Relaxed structures from a DFT study of the reaction SiH4(g) + Cl* → SiH3* + HCl(g) (exchange with a surface group; the two bonds swap partners) at a surface Ge atom on Cl-covered Ge(111)

They can include metastable forms and reference structures, such as a clean host or a free molecule. Learned potentials proposed many of the starting structures, and made any amorphous part.

A slab (Cl9Ge72H13Si), relaxed in r2SCAN+rVV10 with the first 27 atoms held:
95
Lattice="12.0007 0 0 -6.0004 10.3929 0 0 0 32.5" pbc="T T F"
H 0 0 6
H 4 0 6
H 8.001 0 6
H -2 3.464 6
H 2 3.464 6
H 6 3.464 6
H -4 6.929 6
H 0 6.929 6
H 4 6.929 6
Ge 0 0 7.54
Ge 4 0 7.54
Ge 8.001 0 7.54
Ge -2 3.464 7.54
Ge 2 3.464 7.54
Ge 6 3.464 7.54
Ge -4 6.929 7.54
Ge 0 6.929 7.54
Ge 4 6.929 7.54
Ge 0 2.309 8.357
Ge 4 2.309 8.357
Ge 8.001 2.309 8.357
Ge -2 5.774 8.357
Ge 2 5.774 8.357
Ge 6 5.774 8.357
Ge -4 9.238 8.357
Ge 0 9.238 8.357
Ge 4 9.238 8.357
Ge 0.003 2.308 10.794
Ge 4.003 2.308 10.794
Ge 8.003 2.307 10.794
Ge -1.997 5.772 10.794
Ge 2.003 5.772 10.794
Ge 6.003 5.772 10.794
Ge -3.998 9.237 10.794
Ge 0.003 9.236 10.794
Ge 4.002 9.237 10.794
Ge 2.005 1.152 11.612
Ge 6.004 1.152 11.611
Ge 10.005 1.152 11.611
Ge 0.004 4.616 11.612
Ge 4.005 4.616 11.611
Ge 8.005 4.616 11.611
Ge -1.996 8.081 11.612
Ge 2.004 8.081 11.611
Ge 6.005 8.081 11.611
Ge 2.007 1.151 14.058
Ge 6.006 1.151 14.057
Ge 10.007 1.151 14.057
Ge 0.007 4.615 14.057
Ge 4.006 4.615 14.057
Ge 8.007 4.615 14.057
Ge -1.994 8.08 14.058
Ge 2.006 8.08 14.057
Ge 6.007 8.08 14.056
Ge -1.992 3.46 14.879
Ge 2.008 3.459 14.88
Ge 6.008 3.459 14.878
Ge -3.992 6.924 14.878
Ge 0.008 6.924 14.879
Ge 4.008 6.924 14.877
Ge -5.992 10.388 14.879
Ge -1.992 10.388 14.883
Ge 2.008 10.388 14.879
Ge -1.991 3.458 17.329
Ge 2.01 3.459 17.33
Ge 6.01 3.459 17.328
Ge -3.991 6.924 17.328
Ge 0.01 6.924 17.329
Ge 4.01 6.923 17.325
Ge -5.991 10.387 17.329
Ge -1.991 10.388 17.334
Ge 2.009 10.388 17.329
Ge 0.011 2.303 18.107
Ge 4.011 2.305 18.11
Ge 8.011 2.304 18.107
Ge -1.989 5.768 18.106
Ge 2.012 5.768 18.105
Ge 6.011 5.768 18.103
Ge -3.991 9.231 18.111
Ge 0.012 9.232 18.11
Ge 4.011 9.231 18.103
Cl 0.014 2.3 20.262
Cl 4.016 2.312 20.265
Cl 8.013 2.303 20.262
Cl -1.987 5.766 20.261
Cl 2.024 5.771 20.26
Cl 6.01 5.769 20.258
Cl -3.994 9.225 20.266
Cl 0.021 9.228 20.264
Cl 4.014 9.22 20.259
H 5.255 7.607 22.938
H 4.04 5.513 22.972
H 2.835 7.613 22.997
Si 4.055 6.912 23.462
H 4.092 6.915 24.943

A slab (Cl8Ge72H12Si), relaxed in r2SCAN+rVV10 with the first 27 atoms held:
93
Lattice="12.0007 0 0 -6.0004 10.3929 0 0 0 32.5" pbc="T T F"
H 0 0 6
H 4 0 6
H 8.001 0 6
H -2 3.464 6
H 2 3.464 6
H 6 3.464 6
H -4 6.929 6
H 0 6.929 6
H 4 6.929 6
Ge 0 0 7.54
Ge 4 0 7.54
Ge 8.001 0 7.54
Ge -2 3.464 7.54
Ge 2 3.464 7.54
Ge 6 3.464 7.54
Ge -4 6.929 7.54
Ge 0 6.929 7.54
Ge 4 6.929 7.54
Ge 0 2.309 8.357
Ge 4 2.309 8.357
Ge 8.001 2.309 8.357
Ge -2 5.774 8.357
Ge 2 5.774 8.357
Ge 6 5.774 8.357
Ge -4 9.238 8.357
Ge 0 9.238 8.357
Ge 4 9.238 8.357
Ge 0.004 2.307 10.794
Ge 4.004 2.31 10.794
Ge 8.003 2.308 10.792
Ge -1.996 5.77 10.794
Ge 2.003 5.772 10.794
Ge 6.003 5.774 10.794
Ge -3.997 9.237 10.799
Ge 0.001 9.236 10.794
Ge 4 9.236 10.794
Ge 2.008 1.155 11.613
Ge 6.005 1.152 11.608
Ge 10.005 1.152 11.608
Ge 0.006 4.614 11.612
Ge 4.006 4.619 11.612
Ge 8.005 4.616 11.608
Ge -1.994 8.077 11.613
Ge 2.002 8.08 11.612
Ge 6.001 8.082 11.613
Ge 2.015 1.161 14.06
Ge 6.007 1.151 14.053
Ge 10.006 1.151 14.053
Ge 0.013 4.61 14.058
Ge 4.009 4.623 14.057
Ge 8.007 4.614 14.053
Ge -1.988 8.067 14.06
Ge 2 8.077 14.058
Ge 5.996 8.082 14.06
Ge 0.015 0.003 14.866
Ge -1.991 3.458 14.873
Ge 2.018 3.469 14.893
Ge 6.008 3.46 14.874
Ge 0.012 6.911 14.893
Ge 3.997 6.928 14.894
Ge 8 6.925 14.866
Ge -1.988 10.379 14.867
Ge 2.007 10.387 14.873
Ge 0.018 0.003 17.312
Ge -1.991 3.458 17.324
Ge 2.02 3.513 17.346
Ge 6.01 3.46 17.324
Ge 0.054 6.887 17.347
Ge 3.958 6.905 17.347
Ge 8 6.924 17.313
Ge -1.985 10.377 17.313
Ge 2.01 10.388 17.324
Ge 0.029 2.318 18.082
Ge 4.009 2.293 18.082
Ge 8.011 2.304 18.101
Ge -1.996 5.774 18.081
Ge 5.99 5.776 18.084
Ge -3.988 9.231 18.092
Ge 0.017 9.209 18.084
Ge 4.022 9.236 18.081
Ge 2.013 5.767 18.296
Cl 4.073 2.193 20.242
Cl 0.068 2.372 20.248
Cl -2.107 5.768 20.242
Cl -3.985 9.228 20.25
Cl 0.051 9.152 20.25
Cl 4.083 9.338 20.241
Cl 8.015 2.3 20.259
Cl 5.932 5.774 20.251
Si 2.017 5.767 20.702
H 2.939 4.695 21.13
H 0.63 5.506 21.135
H 2.486 7.099 21.131
